Relaxed structures from a DFT study of As in place of N at the 180° domain wall on (11-20) in wurtzite AlN

They can include metastable forms and reference structures, such as a clean host or a free molecule. Learned potentials proposed many of the starting structures, and made any amorphous part.

The defect with the wall at one place (Al120AsN119), relaxed in r2SCAN+rVV10:
240
Lattice="9.9454 0 0 0 10.7515 0 -0.0003 2.6871 23.3518" pbc="T T T"
N 2.796 2.971 0.811
Al 4.709 2.983 0.818
N 7.766 2.971 0.809
Al 9.68 2.984 0.811
N 0.308 4.744 0.81
Al 2.223 4.732 0.817
N 5.28 4.745 0.813
Al 7.194 4.732 0.816
N 2.796 8.345 0.814
N 7.766 8.346 0.813
Al 4.709 8.358 0.82
Al 9.68 8.358 0.818
N 0.309 10.118 0.817
Al 2.223 10.106 0.822
N 5.281 10.12 0.815
Al 7.194 10.107 0.82
N 2.803 0.278 2.342
Al 4.692 0.275 2.337
N 7.775 0.278 2.342
Al 9.664 0.276 2.334
N 0.317 2.058 2.325
Al 2.206 2.061 2.331
N 5.288 2.059 2.339
Al 7.176 2.061 2.329
N 2.803 5.654 2.339
Al 4.691 5.652 2.336
N 7.774 5.655 2.337
Al 9.663 5.654 2.328
N 0.316 7.436 2.338
Al 2.206 7.437 2.335
N 5.289 7.436 2.342
Al 7.177 7.439 2.335
N 2.796 2.962 3.88
Al 4.69 2.962 3.885
N 7.765 2.963 3.876
Al 9.662 2.964 3.86
N 0.307 4.753 3.875
Al 2.205 4.752 3.884
N 5.28 4.752 3.887
Al 7.175 4.754 3.883
N 2.796 8.336 3.885
Al 4.692 8.337 3.89
N 7.767 8.338 3.886
Al 9.664 8.339 3.882
N 0.308 10.126 3.883
Al 2.205 10.126 3.886
N 5.282 10.127 3.887
Al 7.178 10.127 3.89
N 0.31 2.058 5.386
Al 2.205 2.061 5.424
N 5.273 2.062 5.432
Al 7.167 2.063 5.418
N 2.79 5.649 5.432
Al 4.687 5.647 5.437
N 7.762 5.653 5.429
Al 9.659 5.655 5.416
N 0.307 7.443 5.427
Al 2.205 7.44 5.433
N 5.279 7.438 5.438
Al 7.175 7.443 5.435
N 2.794 11.022 5.432
Al 4.69 11.021 5.436
N 7.764 11.027 5.437
Al 9.662 11.025 5.428
Al 9.652 2.958 6.902
N 2.782 2.956 6.976
Al 4.674 2.958 6.981
N 7.754 2.96 6.962
Al 2.195 4.744 6.975
N 5.27 4.747 6.988
N 0.294 4.75 6.959
Al 7.164 4.752 6.973
N 2.794 8.335 6.984
Al 4.691 8.336 6.987
N 7.765 8.341 6.983
Al 9.662 8.352 6.968
N 0.301 10.137 6.98
Al 2.196 10.126 6.975
N 5.284 10.126 6.986
Al 7.182 10.13 6.99
N 0.292 2.068 8.431
Al 7.132 2.05 8.499
Al 2.187 2.065 8.537
N 5.256 2.054 8.529
N 2.788 5.635 8.525
Al 4.673 5.645 8.541
N 7.758 5.662 8.516
Al 9.649 5.694 8.485
N 0.313 7.443 8.496
Al 2.201 7.418 8.527
N 5.286 7.427 8.532
Al 7.17 7.446 8.535
N 2.794 11.028 8.517
Al 4.679 11.022 8.532
N 7.769 11.023 8.556
Al 9.671 11.02 8.561
Al 9.547 3.132 9.786
N 7.658 3.003 10.004
N 0.283 4.826 10.011
Al 7.142 4.772 10.046
Al 9.682 8.302 10.046
N 0.381 10.021 10.023
Al 2.302 10.054 10.023
N 2.793 2.959 10.063
Al 4.685 2.976 10.078
Al 2.204 4.719 10.06
N 5.243 4.761 10.086
N 2.807 8.28 10.061
Al 4.71 8.323 10.07
N 7.763 8.335 10.077
N 5.24 10.101 10.062
Al 7.159 10.1 10.079
Al 2.793 2.026 11.727
As 0.029 2.068 11.685
N 4.791 2.054 11.722
Al 7.636 2.066 11.672
Al 0.397 5.64 11.72
N 2.313 5.621 11.717
N 7.305 5.645 11.708
Al 5.385 5.667 11.73
Al 2.894 7.391 11.718
N 4.815 7.429 11.725
Al 7.874 7.413 11.722
N 9.79 7.418 11.716
Al 0.557 10.68 11.74
N 2.462 10.897 11.7
Al 5.296 11.01 11.72
N 7.213 11.009 11.717
Al 7.883 10.125 13.23
Al 5.343 2.964 13.271
N 7.231 2.978 13.266
Al 7.881 4.744 13.256
Al 2.946 4.775 13.268
N 4.818 4.772 13.266
N 9.78 4.822 13.328
Al 0.429 8.258 13.29
N 2.322 8.295 13.266
Al 5.415 8.32 13.258
N 7.301 8.325 13.254
N 9.783 10.026 13.303
Al 2.958 10.073 13.286
N 4.827 10.097 13.293
N 2.427 2.99 13.355
Al 0.562 3.124 13.561
N 4.837 2.044 14.841
Al 7.888 2.074 14.8
N 2.33 5.648 14.833
Al 5.412 5.647 14.823
N 7.303 5.647 14.818
Al 2.929 7.43 14.828
N 4.822 7.435 14.82
Al 7.884 7.439 14.819
Al 0.432 11.021 14.813
N 2.332 11.011 14.808
Al 5.431 11.012 14.82
N 7.328 11.022 14.801
Al 2.96 2.041 14.865
N 9.792 2.071 14.915
Al 0.433 5.688 14.872
N 9.777 7.442 14.858
Al 0.435 2.956 16.449
N 2.333 2.954 16.396
Al 5.418 2.956 16.377
N 7.309 2.96 16.369
Al 2.923 4.745 16.376
N 4.819 4.745 16.369
N 9.793 4.748 16.394
Al 7.892 4.751 16.369
Al 0.434 8.349 16.384
N 2.332 8.336 16.37
Al 5.407 8.336 16.368
N 7.302 8.341 16.366
Al 2.921 10.125 16.369
N 4.82 10.125 16.369
Al 7.9 10.131 16.361
N 9.795 10.134 16.376
Al 7.888 2.063 17.923
N 2.33 5.649 17.923
Al 5.405 5.646 17.917
Al 0.433 5.654 17.935
N 7.302 5.65 17.917
Al 2.92 7.439 17.92
N 4.816 7.437 17.916
Al 7.89 7.442 17.916
N 9.788 7.442 17.925
Al 0.433 11.023 17.928
N 2.331 11.023 17.92
Al 5.407 11.021 17.918
N 7.303 11.023 17.913
Al 2.926 12.811 17.938
N 4.82 12.812 17.926
N 9.783 12.807 17.965
Al 0.431 2.962 19.492
N 2.328 2.961 19.479
Al 5.404 2.961 19.47
N 7.298 2.962 19.47
Al 2.918 4.751 19.469
N 4.813 4.751 19.466
Al 7.888 4.752 19.464
N 9.785 4.752 19.476
Al 0.43 8.338 19.47
N 2.327 8.336 19.467
Al 5.403 8.336 19.463
N 7.298 8.337 19.465
Al 2.917 10.125 19.466
N 4.814 10.126 19.467
Al 7.889 10.127 19.462
N 9.786 10.125 19.472
Al 0.43 5.653 21.022
N 2.319 5.654 21.014
Al 5.403 5.651 21.017
N 7.291 5.654 21.01
Al 2.917 7.437 21.018
N 4.806 7.435 21.01
Al 7.888 7.437 21.015
N 9.777 7.435 21.014
Al 0.429 11.026 21.021
N 2.319 11.028 21.013
Al 5.403 11.026 21.017
N 7.292 11.028 21.01
Al 2.918 12.811 21.026
N 4.806 12.81 21.015
Al 7.888 12.812 21.02
N 9.777 12.809 21.027
Al 0.413 2.982 22.542
N 2.328 2.97 22.545
Al 5.386 2.982 22.536
N 7.299 2.969 22.541
Al 2.901 4.731 22.534
N 4.814 4.743 22.538
Al 7.87 4.73 22.531
N 9.784 4.742 22.538
N 2.328 8.345 22.538
N 7.299 8.345 22.537
Al 0.414 8.358 22.533
Al 5.385 8.357 22.533
Al 2.9 10.106 22.535
N 4.814 10.119 22.54
Al 7.871 10.106 22.533
N 9.785 10.118 22.541

The defect with the wall at one place (Al120AsN119), relaxed in r2SCAN+rVV10:
240
Lattice="9.9454 0 0 0 10.7515 0 -0.0003 2.6871 23.3518" pbc="T T T"
N 2.802 2.971 0.815
Al 4.715 2.983 0.82
N 7.772 2.971 0.812
Al 9.687 2.984 0.815
N 0.315 4.744 0.813
Al 2.23 4.732 0.821
N 5.286 4.745 0.815
Al 7.2 4.732 0.819
N 2.801 8.345 0.817
N 7.773 8.346 0.816
Al 4.715 8.357 0.822
Al 9.687 8.358 0.821
N 0.316 10.118 0.82
Al 2.23 10.106 0.826
N 5.286 10.119 0.817
Al 7.2 10.107 0.823
N 2.809 0.278 2.348
Al 4.697 0.275 2.34
N 7.781 0.277 2.344
Al 9.671 0.276 2.337
N 0.324 2.058 2.329
Al 2.213 2.062 2.336
N 5.294 2.059 2.34
Al 7.182 2.061 2.33
N 2.809 5.654 2.343
Al 4.698 5.652 2.338
N 7.781 5.654 2.34
Al 9.67 5.654 2.331
N 0.323 7.435 2.341
Al 2.212 7.438 2.339
N 5.295 7.435 2.345
Al 7.184 7.437 2.337
N 2.802 2.963 3.886
Al 4.696 2.962 3.886
N 7.773 2.962 3.877
Al 9.669 2.963 3.864
N 0.315 4.753 3.878
Al 2.212 4.752 3.89
N 5.287 4.752 3.888
Al 7.183 4.752 3.886
N 2.802 8.337 3.89
Al 4.698 8.336 3.892
N 7.774 8.336 3.888
Al 9.67 8.338 3.885
N 0.315 10.125 3.885
Al 2.211 10.127 3.895
N 5.287 10.126 3.89
Al 7.183 10.125 3.89
N 0.317 2.056 5.391
Al 2.212 2.063 5.433
N 5.28 2.061 5.43
Al 7.175 2.061 5.418
Al 4.695 5.647 5.438
N 7.77 5.649 5.432
N 2.799 5.651 5.438
Al 9.667 5.654 5.419
N 0.313 7.442 5.43
Al 2.211 7.442 5.439
N 5.285 7.437 5.439
Al 7.181 7.439 5.435
N 2.797 11.024 5.444
Al 4.693 11.021 5.438
N 7.769 11.024 5.437
Al 9.667 11.023 5.429
Al 9.665 2.957 6.907
N 2.791 2.961 6.986
Al 4.682 2.956 6.979
N 7.767 2.954 6.959
N 0.307 4.749 6.961
N 5.282 4.745 6.986
Al 7.177 4.745 6.979
Al 2.208 4.751 6.986
N 2.798 8.341 6.989
Al 4.693 8.336 6.988
N 7.768 8.336 6.985
Al 9.666 8.349 6.972
N 0.305 10.134 6.98
Al 2.2 10.131 6.995
N 5.28 10.125 6.987
Al 7.179 10.125 6.987
N 0.308 2.072 8.441
N 5.262 2.044 8.514
Al 7.14 2.041 8.491
N 2.797 5.647 8.537
Al 4.688 5.647 8.532
N 7.77 5.648 8.523
Al 9.667 5.688 8.483
N 0.323 7.442 8.497
Al 2.216 7.44 8.537
N 5.278 7.435 8.535
Al 7.172 7.43 8.527
Al 4.669 11.013 8.535
N 7.768 11.011 8.548
Al 9.668 11.021 8.543
Al 2.212 2.074 8.556
N 2.772 11.023 8.555
Al 9.537 3.125 9.794
N 7.673 2.989 10
N 0.32 4.822 10.027
N 2.869 2.978 10.09
Al 4.756 2.964 10.085
Al 2.218 4.745 10.099
N 5.282 4.773 10.089
Al 7.154 4.775 10.088
N 2.799 8.326 10.101
Al 4.685 8.32 10.098
N 7.778 8.295 10.089
Al 9.671 8.258 10.065
N 0.317 10.026 10.053
Al 2.217 10.125 10.126
N 5.273 10.097 10.063
Al 7.142 10.073 10.07
Al 7.307 2.027 11.628
N 5.31 2.054 11.633
N 2.795 5.644 11.647
N 7.787 5.621 11.638
Al 9.703 5.64 11.635
Al 4.715 5.667 11.625
N 0.31 7.417 11.639
Al 2.226 7.413 11.633
N 5.286 7.429 11.63
Al 7.205 7.391 11.638
Al 9.543 10.68 11.616
N 2.887 11.009 11.639
Al 4.804 11.01 11.635
As 0.125 2.068 11.67
Al 2.464 2.066 11.684
N 7.638 10.897 11.655
Al 5.415 2.976 13.277
N 7.307 2.959 13.292
Al 7.896 4.718 13.295
Al 2.958 4.771 13.309
N 4.857 4.76 13.269
N 9.817 4.826 13.344
Al 0.418 8.302 13.309
N 2.337 8.335 13.278
Al 5.39 8.323 13.285
N 7.293 8.28 13.295
N 9.719 10.021 13.332
Al 2.941 10.1 13.276
N 4.859 10.101 13.294
Al 7.798 10.054 13.332
N 2.442 3.003 13.352
Al 0.553 3.132 13.57
N 4.843 2.054 14.826
Al 7.913 2.065 14.818
Al 5.427 5.645 14.814
N 7.312 5.635 14.83
N 2.342 5.662 14.839
Al 2.93 7.446 14.82
N 4.814 7.427 14.823
Al 7.899 7.418 14.828
Al 0.429 11.02 14.794
N 2.331 11.023 14.799
Al 5.421 11.021 14.823
N 7.306 11.028 14.839
Al 2.968 2.049 14.856
N 9.808 2.068 14.925
Al 0.451 5.693 14.87
N 9.787 7.442 14.859
N 2.346 2.96 16.393
Al 5.426 2.958 16.374
N 7.318 2.956 16.38
N 4.83 4.747 16.367
Al 7.905 4.744 16.38
N 9.806 4.75 16.396
Al 2.936 4.752 16.382
N 2.335 8.34 16.372
Al 5.409 8.336 16.368
N 7.307 8.335 16.371
Al 0.439 8.352 16.387
Al 2.918 10.129 16.365
N 4.816 10.126 16.37
Al 7.905 10.125 16.38
N 9.8 10.137 16.375
Al 0.449 2.957 16.454
Al 5.413 5.647 17.917
N 7.31 5.649 17.922
Al 0.441 5.655 17.938
N 2.338 5.652 17.926
Al 2.925 7.443 17.92
N 4.822 7.438 17.917
Al 7.895 7.44 17.922
N 9.793 7.443 17.928
Al 0.438 11.024 17.928
N 2.336 11.027 17.919
Al 5.41 11.02 17.92
N 7.307 11.022 17.924
Al 2.933 12.814 17.937
N 4.827 12.813 17.923
Al 7.895 12.812 17.931
N 9.79 12.809 17.969
Al 0.438 2.963 19.496
N 2.335 2.963 19.48
Al 5.41 2.961 19.47
N 7.304 2.962 19.476
Al 2.925 4.753 19.471
N 4.821 4.752 19.467
Al 7.895 4.751 19.47
N 9.793 4.753 19.479
Al 0.436 8.338 19.473
N 2.333 8.337 19.469
Al 5.408 8.336 19.465
N 7.304 8.336 19.47
Al 2.922 10.127 19.466
N 4.818 10.126 19.469
Al 7.895 10.125 19.47
N 9.792 10.126 19.474
Al 0.437 5.654 21.025
N 2.326 5.655 21.017
Al 5.409 5.652 21.018
N 7.297 5.654 21.014
Al 2.923 7.438 21.02
N 4.812 7.435 21.012
Al 7.894 7.437 21.02
N 9.784 7.436 21.017
Al 0.436 11.027 21.024
N 2.325 11.029 21.014
Al 5.409 11.026 21.02
N 7.298 11.028 21.015
Al 2.924 12.812 21.027
N 4.812 12.81 21.016
Al 7.894 12.812 21.025
N 9.783 12.809 21.031
Al 0.42 2.982 22.546
N 2.335 2.97 22.548
Al 5.391 2.982 22.538
N 7.304 2.969 22.545
Al 2.906 4.731 22.537
N 4.82 4.744 22.54
Al 7.877 4.73 22.534
N 9.791 4.742 22.541
N 2.334 8.345 22.542
N 7.305 8.345 22.541
Al 0.42 8.358 22.536
Al 5.391 8.358 22.535
Al 2.906 10.107 22.537
N 4.82 10.119 22.542
Al 7.878 10.106 22.537
N 9.792 10.118 22.544

The defect with the wall at one place (Al120AsN119), relaxed in r2SCAN+rVV10:
240
Lattice="9.9454 0 0 0 10.7515 0 -0.0003 2.6871 23.3518" pbc="T T T"
N 2.801 2.972 0.814
Al 4.714 2.982 0.82
N 7.773 2.972 0.814
Al 9.687 2.984 0.815
N 0.315 4.744 0.812
Al 2.229 4.733 0.819
N 5.286 4.744 0.816
Al 7.2 4.733 0.82
N 2.8 8.346 0.816
N 7.773 8.347 0.817
Al 4.714 8.357 0.822
Al 9.687 8.358 0.82
N 0.315 10.118 0.819
Al 2.229 10.108 0.824
N 5.286 10.118 0.82
Al 7.2 10.107 0.825
N 2.812 0.278 2.346
Al 4.7 0.275 2.341
N 7.784 0.278 2.346
Al 9.674 0.276 2.338
N 0.327 2.059 2.33
Al 2.215 2.062 2.335
N 5.298 2.059 2.34
Al 7.186 2.062 2.333
N 2.812 5.655 2.342
Al 4.701 5.652 2.338
N 7.784 5.655 2.341
Al 9.673 5.654 2.332
N 0.326 7.436 2.341
Al 2.215 7.439 2.339
N 5.298 7.436 2.345
Al 7.187 7.438 2.338
N 2.809 2.963 3.883
Al 4.704 2.962 3.886
N 7.78 2.963 3.88
Al 9.676 2.964 3.868
N 0.321 4.753 3.878
Al 2.219 4.753 3.888
N 5.294 4.752 3.889
Al 7.189 4.753 3.887
N 2.808 8.337 3.89
Al 4.704 8.337 3.893
N 7.78 8.337 3.889
Al 9.677 8.339 3.886
N 0.321 10.127 3.887
Al 2.218 10.127 3.894
N 5.294 10.127 3.891
Al 7.19 10.127 3.892
N 0.327 2.058 5.397
Al 2.222 2.063 5.43
N 5.293 2.061 5.43
Al 7.188 2.062 5.424
Al 4.705 5.647 5.438
N 2.809 5.651 5.436
N 7.78 5.65 5.434
Al 9.677 5.654 5.421
N 0.322 7.443 5.431
Al 2.22 7.442 5.439
N 5.294 7.438 5.44
Al 7.19 7.441 5.437
N 2.808 11.024 5.443
Al 4.705 11.022 5.439
N 7.78 11.025 5.439
Al 9.679 11.024 5.433
Al 9.682 2.959 6.919
N 2.808 2.959 6.979
Al 4.7 2.956 6.978
N 7.784 2.958 6.969
N 5.294 4.747 6.988
Al 7.189 4.748 6.98
N 0.322 4.75 6.961
Al 2.222 4.75 6.983
N 2.809 8.34 6.989
Al 4.704 8.337 6.988
N 7.78 8.337 6.987
Al 9.678 8.349 6.975
N 0.321 10.134 6.985
Al 2.215 10.13 6.995
N 5.294 10.126 6.988
Al 7.194 10.127 6.988
N 5.302 2.043 8.509
Al 7.178 2.044 8.503
N 0.324 2.073 8.454
Al 2.232 2.073 8.546
N 2.809 5.647 8.533
Al 4.7 5.649 8.535
N 7.783 5.65 8.524
Al 9.681 5.68 8.489
N 0.331 7.441 8.502
Al 2.225 7.437 8.537
N 5.291 7.436 8.535
Al 7.185 7.434 8.531
Al 4.695 11.014 8.54
N 7.791 11.015 8.546
N 2.795 11.021 8.555
Al 9.69 11.02 8.552
Al 9.569 3.096 9.849
N 2.928 2.983 10.046
N 7.699 2.982 10.045
N 0.323 4.816 10.034
Al 4.804 2.976 10.06
Al 2.231 4.738 10.085
N 5.3 4.787 10.098
Al 7.175 4.784 10.086
N 2.807 8.315 10.1
Al 4.699 8.318 10.093
N 7.783 8.301 10.093
Al 9.682 8.266 10.068
N 0.322 10.036 10.07
Al 2.229 10.116 10.115
N 5.301 10.101 10.07
Al 7.177 10.088 10.069
Al 7.262 2.048 11.665
As 0.373 2.057 11.684
Al 2.637 2.064 11.658
N 5.319 2.052 11.654
N 2.793 5.634 11.655
N 7.793 5.633 11.652
Al 9.685 5.622 11.652
Al 4.685 5.651 11.659
N 0.321 7.411 11.651
Al 2.212 7.424 11.659
N 5.296 7.433 11.653
Al 7.19 7.42 11.659
Al 9.564 10.712 11.666
N 7.702 10.94 11.662
N 2.927 10.962 11.658
Al 4.798 10.971 11.661
N 2.947 3.011 13.228
Al 4.84 2.995 13.235
Al 2.237 4.721 13.204
N 5.291 4.79 13.196
Al 7.175 4.771 13.197
N 2.797 8.323 13.195
Al 4.706 8.333 13.19
N 7.778 8.296 13.204
Al 9.699 8.27 13.221
N 0.316 10.018 13.236
Al 2.238 10.102 13.182
N 5.291 10.086 13.224
Al 7.182 10.05 13.223
N 7.659 2.982 13.28
N 0.304 4.823 13.258
Al 9.549 3.146 13.462
Al 2.947 2.054 14.833
N 2.348 5.657 14.847
Al 2.906 7.422 14.842
N 4.817 7.435 14.839
N 7.299 10.992 14.844
Al 0.397 11.054 14.823
N 2.321 11.052 14.814
N 4.87 2.039 14.862
Al 7.794 2.013 14.902
N 9.708 2.055 14.947
Al 0.445 5.696 14.892
Al 5.381 5.673 14.851
N 7.297 5.65 14.854
Al 7.869 7.407 14.861
N 9.779 7.425 14.879
Al 5.388 11.016 14.852
Al 0.43 2.957 16.417
N 2.325 2.958 16.365
Al 5.399 2.962 16.395
N 7.276 2.968 16.416
Al 2.919 4.747 16.369
N 4.805 4.745 16.375
Al 7.885 4.745 16.379
N 9.781 4.744 16.387
N 2.318 8.345 16.365
Al 5.396 8.338 16.368
N 7.287 8.336 16.378
Al 0.43 8.351 16.376
Al 2.901 10.135 16.351
N 4.792 10.119 16.376
Al 7.896 10.114 16.377
N 9.783 10.131 16.371
N 2.322 5.649 17.919
Al 5.399 5.649 17.923
N 7.295 5.649 17.926
Al 0.425 5.652 17.933
Al 2.91 7.442 17.916
N 4.807 7.438 17.918
Al 7.885 7.438 17.926
N 9.782 7.442 17.924
Al 0.424 11.025 17.925
N 2.32 11.024 17.914
Al 5.394 11.022 17.922
N 7.294 11.022 17.921
Al 2.909 12.813 17.924
N 4.802 12.811 17.934
Al 7.886 12.812 17.945
N 9.782 12.813 17.957
Al 0.427 2.963 19.487
N 2.323 2.963 19.472
Al 5.396 2.96 19.475
N 7.292 2.961 19.484
Al 2.912 4.753 19.466
N 4.809 4.751 19.469
Al 7.883 4.751 19.472
N 9.78 4.753 19.476
Al 0.426 8.338 19.469
N 2.322 8.337 19.466
Al 5.397 8.336 19.465
N 7.293 8.336 19.471
Al 2.911 10.127 19.462
N 4.808 10.126 19.469
Al 7.883 10.126 19.469
N 9.78 10.126 19.471
Al 0.429 5.653 21.022
N 2.318 5.655 21.014
Al 5.401 5.651 21.02
N 7.29 5.654 21.017
Al 2.915 7.438 21.017
N 4.804 7.435 21.013
Al 7.887 7.437 21.02
N 9.777 7.436 21.015
Al 0.428 11.027 21.021
N 2.318 11.029 21.012
Al 5.401 11.026 21.02
N 7.29 11.028 21.016
Al 2.915 12.813 21.022
N 4.803 12.809 21.02
Al 7.887 12.812 21.029
N 9.776 12.81 21.027
Al 0.416 2.982 22.543
N 2.33 2.971 22.544
Al 5.387 2.981 22.541
N 7.3 2.971 22.548
Al 2.902 4.732 22.535
N 4.816 4.742 22.541
Al 7.873 4.731 22.536
N 9.787 4.742 22.54
N 2.33 8.347 22.539
N 7.301 8.346 22.541
Al 0.416 8.358 22.535
Al 5.387 8.357 22.536
Al 2.902 10.108 22.535
N 4.815 10.118 22.542
Al 7.874 10.107 22.537
N 9.788 10.118 22.542

The defect with the wall at one place (Al120AsN119), relaxed in r2SCAN+rVV10:
240
Lattice="9.9454 0 0 0 10.7515 0 -0.0003 2.6871 23.3518" pbc="T T T"
N 2.802 2.972 0.814
Al 4.715 2.983 0.819
N 7.773 2.972 0.812
Al 9.687 2.984 0.814
N 0.315 4.744 0.812
Al 2.229 4.733 0.82
N 5.287 4.745 0.815
Al 7.2 4.733 0.819
N 2.801 8.346 0.817
N 7.773 8.347 0.816
Al 4.715 8.357 0.822
Al 9.687 8.358 0.82
N 0.316 10.118 0.819
Al 2.23 10.108 0.825
N 5.287 10.119 0.818
Al 7.2 10.108 0.823
N 2.812 0.278 2.347
Al 4.701 0.275 2.341
N 7.784 0.278 2.345
Al 9.674 0.276 2.338
N 0.327 2.059 2.329
Al 2.215 2.062 2.335
N 5.298 2.059 2.34
Al 7.186 2.062 2.332
N 2.812 5.655 2.342
Al 4.701 5.652 2.338
N 7.784 5.655 2.341
Al 9.673 5.654 2.332
N 0.325 7.436 2.341
Al 2.215 7.438 2.339
N 5.298 7.436 2.345
Al 7.186 7.438 2.338
N 2.808 2.963 3.884
Al 4.703 2.962 3.886
N 7.779 2.963 3.88
Al 9.676 2.964 3.867
N 0.321 4.754 3.879
Al 2.218 4.753 3.889
N 5.293 4.752 3.889
Al 7.189 4.753 3.887
N 2.807 8.337 3.891
Al 4.703 8.336 3.893
N 7.779 8.337 3.889
Al 9.676 8.339 3.887
N 0.321 10.126 3.886
Al 2.217 10.127 3.895
N 5.293 10.127 3.891
Al 7.189 10.127 3.892
N 0.326 2.058 5.394
Al 2.221 2.062 5.431
N 5.291 2.061 5.43
Al 7.186 2.062 5.423
Al 4.704 5.647 5.439
N 2.807 5.651 5.437
N 7.778 5.65 5.434
Al 9.675 5.654 5.422
N 0.32 7.443 5.432
Al 2.218 7.442 5.44
N 5.293 7.438 5.441
Al 7.189 7.441 5.437
N 2.807 11.023 5.444
Al 4.703 11.022 5.44
N 7.779 11.025 5.439
Al 9.678 11.024 5.433
Al 9.679 2.959 6.916
N 2.806 2.958 6.98
Al 4.698 2.956 6.979
N 7.782 2.959 6.968
Al 2.219 4.749 6.984
N 5.292 4.746 6.99
Al 7.188 4.748 6.982
N 0.319 4.75 6.963
N 2.808 8.339 6.991
Al 4.703 8.336 6.989
N 7.778 8.337 6.987
Al 9.676 8.348 6.976
N 0.319 10.134 6.984
Al 2.213 10.129 6.996
N 5.292 10.126 6.989
Al 7.192 10.127 6.988
N 0.322 2.073 8.448
N 5.298 2.042 8.511
Al 7.173 2.044 8.501
Al 2.228 2.072 8.548
N 2.807 5.644 8.536
Al 4.697 5.648 8.537
N 7.781 5.65 8.527
Al 9.678 5.681 8.49
N 0.329 7.44 8.504
Al 2.223 7.435 8.539
N 5.289 7.436 8.538
Al 7.183 7.434 8.531
Al 4.691 11.013 8.54
N 7.788 11.015 8.546
N 2.792 11.019 8.556
Al 9.688 11.019 8.552
Al 9.562 3.098 9.838
N 7.693 2.985 10.04
N 0.32 4.817 10.036
N 2.923 2.98 10.052
Al 4.8 2.975 10.064
Al 2.228 4.735 10.091
N 5.298 4.786 10.1
Al 7.173 4.787 10.092
N 2.804 8.311 10.103
Al 4.697 8.316 10.098
N 7.781 8.302 10.094
Al 9.681 8.261 10.073
N 0.32 10.031 10.069
Al 2.227 10.113 10.118
N 5.298 10.099 10.07
Al 7.174 10.088 10.069
As 0.359 2.066 11.67
Al 2.63 2.056 11.661
N 5.307 2.06 11.663
Al 7.264 2.055 11.66
N 2.79 5.623 11.662
Al 4.69 5.648 11.659
N 7.786 5.63 11.662
Al 9.685 5.612 11.661
N 0.313 7.412 11.661
Al 2.212 7.42 11.66
N 5.291 7.438 11.661
Al 7.191 7.425 11.658
Al 9.562 10.713 11.659
N 7.692 10.939 11.66
N 2.923 10.953 11.661
Al 4.8 10.97 11.658
Al 2.223 4.734 13.238
N 5.301 4.782 13.219
Al 7.169 4.783 13.235
N 2.807 8.316 13.216
Al 4.693 8.32 13.224
N 7.784 8.305 13.223
Al 9.676 8.266 13.248
N 0.326 10.028 13.248
Al 2.224 10.111 13.206
N 5.3 10.097 13.249
N 2.922 2.984 13.274
Al 4.792 2.978 13.263
N 7.695 2.986 13.283
N 0.323 4.812 13.288
Al 7.17 10.084 13.254
Al 9.553 3.103 13.503
N 2.777 11.028 14.747
N 7.786 11.017 14.748
Al 9.703 11.034 14.741
N 5.287 2.031 14.789
Al 7.176 2.013 14.789
Al 2.231 2.055 14.753
N 2.803 5.657 14.764
Al 4.709 5.672 14.755
N 7.773 5.657 14.776
Al 9.688 5.703 14.806
N 0.32 7.435 14.794
Al 2.232 7.418 14.758
N 5.281 7.432 14.761
Al 7.191 7.414 14.761
Al 4.694 11.033 14.75
N 0.304 2.059 14.858
N 2.348 2.972 16.404
Al 5.383 2.977 16.41
N 7.299 2.961 16.406
Al 2.91 4.735 16.397
N 4.825 4.744 16.388
Al 7.867 4.723 16.407
N 9.784 4.737 16.412
N 2.337 8.347 16.392
N 7.299 8.347 16.389
Al 0.426 8.367 16.408
Al 5.381 8.361 16.393
Al 2.891 10.112 16.392
N 4.805 10.122 16.389
Al 7.886 10.105 16.393
N 9.796 10.124 16.394
Al 0.441 2.982 16.461
Al 0.431 5.655 17.927
N 2.321 5.655 17.921
Al 5.404 5.652 17.916
N 7.292 5.654 17.925
Al 2.919 7.44 17.916
N 4.807 7.436 17.919
Al 7.887 7.439 17.914
N 9.778 7.438 17.924
Al 0.429 11.029 17.922
N 2.319 11.031 17.921
Al 5.402 11.024 17.913
N 7.293 11.025 17.916
Al 2.922 12.813 17.927
N 4.808 12.808 17.933
Al 7.889 12.811 17.929
N 9.778 12.809 17.958
Al 0.429 2.964 19.49
N 2.325 2.962 19.475
Al 5.401 2.962 19.474
N 7.297 2.961 19.476
Al 2.915 4.752 19.468
N 4.811 4.753 19.466
Al 7.887 4.752 19.471
N 9.784 4.754 19.474
Al 0.427 8.339 19.47
N 2.324 8.337 19.467
Al 5.4 8.338 19.466
N 7.296 8.336 19.466
Al 2.914 10.127 19.466
N 4.811 10.128 19.466
Al 7.886 10.126 19.466
N 9.782 10.127 19.47
Al 0.431 5.654 21.021
N 2.32 5.655 21.014
Al 5.402 5.652 21.017
N 7.291 5.655 21.014
Al 2.917 7.439 21.017
N 4.806 7.436 21.012
Al 7.888 7.438 21.017
N 9.778 7.436 21.015
Al 0.43 11.027 21.02
N 2.32 11.03 21.014
Al 5.402 11.026 21.017
N 7.292 11.029 21.012
Al 2.917 12.813 21.023
N 4.806 12.81 21.018
Al 7.889 12.813 21.024
N 9.778 12.81 21.027
Al 0.417 2.982 22.543
N 2.331 2.971 22.546
Al 5.388 2.982 22.539
N 7.302 2.97 22.545
Al 2.903 4.732 22.535
N 4.817 4.743 22.54
Al 7.874 4.731 22.535
N 9.788 4.743 22.539
N 2.331 8.347 22.54
N 7.302 8.346 22.54
Al 0.417 8.358 22.535
Al 5.388 8.357 22.535
Al 2.903 10.108 22.536
N 4.817 10.119 22.541
Al 7.875 10.107 22.535
N 9.789 10.118 22.542
